Relaxed point defects in Cu2Ga2Te3S (C2)

Each is one defect in a periodic cell, named by the atoms that it adds and removes. Nearby atoms may have rearranged, and its site needn't be the most stable one. Unless it was free, the lattice is the bulk crystal's, which may come from another functional.

One interstitial Co atom (CoCu12Ga12S6Te18, charge -1), loosely relaxed in HSE06:
49
Lattice="-3.8806 8.7555 -5.2172 3.8806 8.7555 5.2172 5.1234 0 -10.4421" pbc="T T T"
Te 2.581 7.065 -11.667
Te 2.538 13.009 -11.652
Cu 0.638 8.592 -11.097
Cu 3.267 11.701 -9.588
Cu 3.282 5.74 -9.549
Te 1.309 10.092 -9.179
Co 3.591 2.581 -9.097
Ga 5.664 14.377 -8.456
Ga 5.644 8.515 -8.411
Ga 5.646 2.536 -8.236
S 3.82 13.087 -7.858
S 3.843 0.898 -7.781
S 3.823 7.177 -7.847
Ga 2.17 2.635 -7.31
Ga 1.975 14.376 -7.268
Ga 2 8.495 -7.244
Te -0.079 7.159 -6.482
Te 6.388 10.137 -6.486
Te -0.084 12.991 -6.472
Cu 4.39 5.788 -6.104
Cu -2.005 8.811 -6.078
Cu 4.399 11.725 -6.118
Te 2.569 10.086 -5.252
Te 2.501 4.238 -5.236
Te 2.481 15.929 -5.219
Cu 7.073 8.716 -4.498
Cu 0.663 5.865 -4.378
Cu 0.695 11.677 -4.41
Te 5.12 7.121 -4.04
Te -1.258 10.087 -3.981
Te 5.106 13.015 -4.035
Ga 3.088 2.689 -3.229
Ga 3.118 8.536 -3.204
Ga 3.064 14.347 -3.23
S 1.269 1.362 -2.654
S 1.279 7.218 -2.632
S 1.253 13.024 -2.646
Ga -0.539 2.72 -2.095
Ga -0.563 8.516 -2.051
Ga -0.545 14.343 -2.038
Te 3.854 10.134 -1.307
Cu 1.854 5.881 -0.867
Cu 1.851 11.665 -0.904
Te 0.009 15.94 -0.056
Te 0.018 4.165 -0.025
Te -0.012 10.078 -0.014
Cu 4.502 8.812 0.782
Te 2.587 7.157 1.23
Te 2.576 12.999 1.154
